Relaxed structures: Cmcm BaZnOS(010) on F-43m InP(110)

5 cells of BaZnOS(010) on 5 of InP(110), with [10-1] along [1-1-2]; the film is strained by +4.6% and −2.3% in the plane and −0.3% along its normal. The learned potential PET-MAD placed the film on the substrate, for up to three pairs of terminations. DFT then relaxed up to 6 Å on each side of the interface, with the rest of the substrate held and the rest of the film rigid, and the same atoms of each slab alone.

The interface (30 Ba, 55 In, 30 O, 55 P, 30 S and 30 Zn atoms), relaxed in r2SCAN+rVV10:
230
Lattice="4.162 5.886 0 -12.4861 11.772 0 0 0 53.76" pbc="T T F"
P -2.083 4.235 6.501
P 2.079 4.235 6.501
P -10.407 10.121 6.501
P -6.245 10.121 6.501
P -2.083 10.121 6.501
In -4.165 5.468 7.162
In -0.003 5.468 7.162
In -8.327 11.354 7.162
In -4.165 11.354 7.162
In -8.327 17.24 7.162
In -2.079 2.93 8.721
In -6.241 8.816 8.721
In -2.078 8.816 8.721
In -10.403 14.702 8.721
In -6.24 14.702 8.721
P 0.002 1.466 8.821
P -4.16 7.352 8.821
P 0.002 7.352 8.821
P -8.322 13.238 8.821
P -4.16 13.238 8.821
P -2.08 4.383 10.855
P 2.082 4.383 10.855
In -4.16 5.865 10.915
In 0.002 5.865 10.915
P -10.404 10.269 10.855
P -6.242 10.269 10.855
P -2.08 10.269 10.855
In -8.322 11.752 10.915
In -4.16 11.752 10.915
In -8.322 17.637 10.915
P 0 1.472 12.961
In -2.081 2.943 12.961
In 2.081 2.943 12.961
P -4.162 7.357 12.961
P 0 7.357 12.961
In -6.243 8.829 12.961
In -2.081 8.829 12.961
P -8.324 13.243 12.961
P -4.162 13.244 12.961
In -6.243 14.715 12.961
In 0 0 15.042
P -2.081 4.415 15.042
P 2.081 4.415 15.042
In -4.162 5.886 15.042
In 0 5.886 15.042
P -10.405 10.3 15.042
P -6.243 10.3 15.042
P -2.081 10.3 15.042
In -8.324 11.772 15.042
In -4.162 11.772 15.042
P 0 1.472 17.123
In -2.081 2.943 17.123
In 2.081 2.943 17.123
P -4.162 7.357 17.123
P 0 7.357 17.123
In -6.243 8.829 17.123
In -2.081 8.829 17.123
P -8.324 13.243 17.123
P -4.162 13.244 17.123
In -6.243 14.715 17.123
In 0 0 19.204
P -2.081 4.415 19.204
P 2.081 4.415 19.204
In -4.162 5.886 19.204
In 0 5.886 19.204
P -10.405 10.3 19.204
P -6.243 10.3 19.204
P -2.081 10.3 19.204
In -8.324 11.772 19.204
In -4.162 11.772 19.204
P 0 1.472 21.285
In -2.081 2.943 21.285
In 2.081 2.943 21.285
P -4.162 7.357 21.285
P 0 7.357 21.285
In -6.243 8.829 21.285
In -2.081 8.829 21.285
P -8.324 13.243 21.285
P -4.162 13.244 21.285
In -6.243 14.715 21.285
In -4.15 5.918 23.329
In -12.462 11.763 23.346
In -8.322 11.754 23.344
P -2.126 4.373 23.355
P 2.087 4.421 23.397
In -0.038 5.842 23.351
P -10.399 10.272 23.41
P -6.27 10.257 23.39
P -2.041 10.309 23.391
In -4.179 11.732 23.355
P -4.11 7.62 25.266
P 0.027 1.572 25.364
In -2.212 2.796 25.353
P -8.35 13.184 25.429
P -0.086 7.169 25.534
In -6.387 8.825 25.531
P -4.224 13.134 25.48
In -6.278 14.626 25.477
In -10.315 14.771 25.534
In -1.942 8.936 25.572
In -4.035 5.775 26.868
In -0.14 5.309 27.336
In 4.138 5.856 27.275
In -4.257 11.336 27.298
P -10.272 10.462 27.437
P -2.325 4.059 27.507
P -6.369 10.016 27.715
P -1.879 10.448 27.663
P 2.186 4.319 27.788
In -8.149 12.125 27.768
S 0.469 1.42 29.488
S -6.354 15.566 29.47
S -3.138 8.278 29.553
S -4.417 12.121 29.773
S -0.75 5.305 29.957
Ba -0.062 9.641 30.497
Ba -9.159 14.344 30.523
Ba -5.811 7.331 30.648
Ba -7.342 10.864 30.747
Zn -0.296 3.227 30.772
Ba 1.995 6.162 30.771
Zn -3.686 10.141 30.765
Zn -11.157 11.494 30.788
Zn -5.376 13.873 30.786
Zn -2.125 6.824 30.887
O -1.833 2.652 31.937
O 1.225 3.615 32.026
O -3.496 5.997 32.044
O -2.206 10.783 31.978
O -9.715 12.039 32.021
O -6.845 13.324 31.991
O -8.419 16.728 32.032
O -8.128 8.596 32.058
O -5.18 9.687 32.052
O -0.733 7.589 32.151
Zn -4.947 5.489 33.25
Zn 0.852 7.997 33.23
Zn -8.269 12.68 33.237
Zn 2.605 4.325 33.262
Zn -6.619 9.098 33.291
Ba -1.228 5.001 33.361
Ba -4.508 12.039 33.374
Ba -6.182 15.593 33.441
Ba 0.527 1.466 33.455
Ba -2.862 8.526 33.458
S 1.727 6.162 34.384
S -5.809 7.295 34.459
S -7.41 10.914 34.477
S -9.064 14.392 34.547
S 0.102 9.712 34.578
S -0.348 3.223 35.968
S -2.013 6.755 35.968
S -3.678 10.286 35.968
S -11.17 11.463 35.968
S -5.343 13.818 35.968
Ba 2.567 4.402 37.05
Ba -4.924 5.579 37.05
Ba 0.902 7.934 37.05
Ba -6.589 9.111 37.05
Ba -8.254 12.642 37.05
Zn 0.488 1.459 37.198
Zn -1.177 4.991 37.198
Zn -2.842 8.523 37.198
Zn -4.507 12.054 37.198
Zn -6.171 15.586 37.198
O -2.629 4.397 38.439
O 0.281 5.58 38.432
O 3.198 6.751 38.439
O -4.294 7.928 38.439
O -1.384 9.112 38.432
O -8.876 10.289 38.432
O -5.959 11.46 38.439
O -3.049 12.644 38.432
O -10.541 13.821 38.432
O -7.624 14.992 38.439
Zn 1.737 6.168 39.671
Zn -5.755 7.345 39.671
Zn 0.072 9.7 39.671
Zn -7.42 10.877 39.671
Zn -9.085 14.408 39.671
Ba -0.345 3.221 39.817
Ba -2.01 6.753 39.817
Ba -3.675 10.285 39.817
Ba -11.166 11.462 39.817
Ba -5.34 13.816 39.817
S 2.565 4.401 40.9
S -4.927 5.578 40.9
S 0.9 7.933 40.9
S -6.592 9.11 40.9
S -8.257 12.642 40.9
S 0.484 1.457 42.367
S -1.181 4.989 42.367
S -2.846 8.521 42.367
S -4.51 12.052 42.367
S -6.175 15.584 42.367
Ba 1.734 6.169 43.482
Ba -5.758 7.346 43.482
Ba 0.069 9.7 43.482
Ba -7.423 10.877 43.482
Ba -9.088 14.409 43.482
Zn -0.349 3.223 43.567
Zn -2.014 6.755 43.567
Zn -3.679 10.286 43.567
Zn -11.17 11.463 43.567
Zn -5.344 13.818 43.567
O -1.773 2.648 44.834
O 1.062 3.793 44.847
O -3.437 6.18 44.834
O -0.603 7.325 44.847
O -8.094 8.502 44.847
O -5.102 9.712 44.834
O -2.268 10.856 44.847
O -9.759 12.033 44.847
O -6.767 13.243 44.834
O -8.432 16.775 44.834
Ba 0.486 1.451 46.127
Zn 2.564 4.402 46.103
Ba -1.179 4.982 46.127
Zn -4.928 5.579 46.103
Zn 0.899 7.934 46.103
Ba -2.843 8.514 46.127
Zn -6.593 9.111 46.103
Ba -4.508 12.046 46.127
Zn -8.257 12.642 46.103
Ba -6.173 15.577 46.127
S 1.73 6.168 47.267
S -5.761 7.345 47.267
S 0.066 9.7 47.267
S -7.426 10.877 47.267
S -9.091 14.408 47.267

The strained slab of Cmcm BaZnOS(010) alone (30 Ba, 30 O, 30 S and 30 Zn atoms), relaxed in r2SCAN+rVV10:
120
Lattice="4.162 5.886 0 -12.4861 11.772 0 0 0 30.72" pbc="T T F"
S 0.479 1.456 6.538
S -1.185 4.988 6.538
S -2.85 8.519 6.538
S -4.515 12.051 6.538
S -6.18 15.582 6.538
Zn -0.347 3.224 7.701
Ba 1.731 6.161 7.677
Zn -2.012 6.756 7.701
Ba -5.761 7.338 7.677
Ba 0.066 9.693 7.677
Zn -3.676 10.287 7.701
Ba -7.426 10.87 7.677
Zn -11.168 11.465 7.701
Zn -5.341 13.819 7.701
Ba -9.091 14.402 7.677
O -1.845 2.615 8.964
O 1.15 3.828 8.962
O -3.509 6.146 8.964
O -0.514 7.36 8.962
O -8.006 8.537 8.962
O -5.174 9.678 8.964
O -2.179 10.891 8.962
O -9.671 12.069 8.962
O -6.839 13.21 8.964
O -8.504 16.741 8.964
Zn 2.566 4.4 10.239
Zn -4.925 5.577 10.239
Zn 0.901 7.932 10.239
Zn -6.59 9.109 10.239
Zn -8.255 12.641 10.239
Ba 0.482 1.457 10.317
Ba -1.182 4.988 10.317
Ba -2.847 8.52 10.317
Ba -4.512 12.052 10.317
Ba -6.177 15.583 10.317
S 1.729 6.163 11.448
S -5.763 7.34 11.448
S 0.064 9.695 11.448
S -7.428 10.872 11.448
S -9.093 14.403 11.448
S -0.352 3.221 12.882
S -2.017 6.753 12.882
S -3.681 10.284 12.882
S -11.173 11.461 12.882
S -5.346 13.816 12.882
Ba 2.564 4.4 13.965
Ba -4.928 5.577 13.965
Ba 0.899 7.931 13.965
Ba -6.593 9.109 13.965
Ba -8.257 12.64 13.965
Zn 0.485 1.457 14.112
Zn -1.18 4.989 14.112
Zn -2.845 8.521 14.112
Zn -4.51 12.052 14.112
Zn -6.175 15.584 14.112
O 0.277 5.579 15.346
O -1.388 9.11 15.346
O -8.879 10.287 15.346
O -3.052 12.642 15.346
O -10.544 13.819 15.346
O -2.632 4.395 15.353
O 3.194 6.749 15.353
O -4.297 7.926 15.353
O -5.962 11.458 15.353
O -7.627 14.99 15.353
Zn 1.733 6.166 16.585
Zn -5.758 7.343 16.585
Zn 0.069 9.697 16.585
Zn -7.423 10.875 16.585
Zn -9.088 14.406 16.585
Ba -0.348 3.219 16.731
Ba -2.013 6.751 16.731
Ba -3.678 10.283 16.731
Ba -11.17 11.46 16.731
Ba -5.343 13.814 16.731
S 2.561 4.399 17.815
S -4.93 5.576 17.815
S 0.897 7.931 17.815
S -6.595 9.108 17.815
S -8.26 12.639 17.815
S 0.481 1.455 19.282
S -1.184 4.987 19.282
S -2.849 8.518 19.282
S -4.514 12.05 19.282
S -6.179 15.582 19.282
Ba 1.73 6.167 20.396
Ba -5.761 7.344 20.396
Ba 0.066 9.698 20.396
Ba -7.426 10.875 20.396
Ba -9.091 14.407 20.396
Zn -0.352 3.221 20.482
Zn -2.017 6.753 20.482
Zn -3.682 10.284 20.482
Zn -11.174 11.461 20.482
Zn -5.347 13.816 20.482
O -1.776 2.647 21.749
O -3.441 6.178 21.749
O -5.105 9.71 21.749
O -6.77 13.241 21.749
O -8.435 16.773 21.749
O 1.059 3.791 21.762
O -0.606 7.323 21.762
O -8.098 8.5 21.762
O -2.271 10.854 21.762
O -9.762 12.031 21.762
Ba 0.483 1.449 23.041
Zn 2.561 4.4 23.017
Ba -1.182 4.98 23.041
Zn -4.931 5.577 23.017
Zn 0.896 7.932 23.017
Ba -2.847 8.512 23.041
Zn -6.596 9.109 23.017
Ba -4.512 12.043 23.041
Zn -8.261 12.64 23.017
Ba -6.176 15.575 23.041
S 1.727 6.166 24.182
S -5.765 7.343 24.182
S 0.062 9.698 24.182
S -7.429 10.875 24.182
S -9.094 14.406 24.182
